Relaxed surfaces of K2ZnO2 (Ibam)

Miller indices refer to the conventional cell with roughly a = 6.0 Å, b = 10.4 Å, c = 5.4 Å. A slab's termination, or an adsorbate's site, needn't be the most stable one. Unless it was free, the lattice is the bulk crystal's, which may come from another functional.

A (110) slab (12 K, 12 O and 6 Zn atoms), relaxed in r2SCAN+rVV10:
30
Lattice="5.339 0 0 2.6695 5.9735 0 0 0 30.8036" pbc="T T F"
K 2.669 5.817 7.911
O 2.669 3.57 8.82
K 2.669 0.731 9.523
O 5.339 1.614 9.813
Zn 4.049 3.14 10.119
Zn 6.629 3.14 10.119
O 5.339 4.504 10.791
K 2.669 5.408 11.439
O 2.669 2.652 11.581
K 2.669 0.309 12.818
K 5.339 2.666 12.79
O 5.339 0.27 13.967
K 2.669 3.406 14.325
O 5.339 4.445 14.919
Zn 4.001 5.851 15.402
Zn 6.677 5.851 15.402
O 2.669 1.285 15.885
K 5.339 2.324 16.479
O 2.669 5.459 16.836
K 2.669 3.064 18.013
K 5.339 5.42 17.986
O 5.339 3.077 19.222
K 5.339 0.321 19.365
O 2.669 1.226 20.013
Zn 1.38 2.59 20.685
Zn 3.959 2.59 20.685
O 2.669 4.115 20.99
K 5.339 4.998 21.28
O 5.339 2.16 21.984
K 2.669 5.886 22.892

A (110) slab (16 K, 16 O and 8 Zn atoms), relaxed in r2SCAN+rVV10 with the first 14 atoms held:
40
Lattice="5.339 0 0 2.6695 5.9735 0 0 0 35.9411" pbc="T T F"
O 5.339 4.433 14.936
Zn 4.004 5.851 15.402
Zn 6.674 5.851 15.402
O 2.669 1.296 15.868
K 5.339 2.319 16.488
O 2.669 5.528 16.86
K 2.669 3.115 17.886
K 5.339 5.54 18.055
O 5.339 3.127 19.082
K 5.339 0.363 19.453
O 2.669 1.385 20.073
Zn 1.335 2.804 20.539
Zn 4.004 2.804 20.539
O 2.669 4.222 21.005
K 2.669 5.82 7.893
O 2.669 3.583 8.823
K 2.669 0.718 9.521
O 5.339 1.612 9.795
Zn 4.049 3.134 10.117
Zn 6.629 3.134 10.117
O 5.339 4.493 10.798
K 2.669 5.407 11.422
O 2.669 2.635 11.573
K 2.669 0.291 12.822
K 5.339 2.648 12.796
O 5.339 0.241 13.958
K 2.669 3.411 14.293
K 5.339 5.244 21.648
O 5.339 2.441 21.983
K 5.339 0.033 23.145
K 2.669 2.39 23.119
O 2.669 0.046 24.368
K 5.339 3.248 24.519
O 2.669 4.162 25.143
Zn 3.959 5.521 25.824
Zn 6.719 5.521 25.824
O 5.339 1.07 26.146
K 2.669 1.964 26.421
O 5.339 5.072 27.118
K 5.339 2.835 28.048
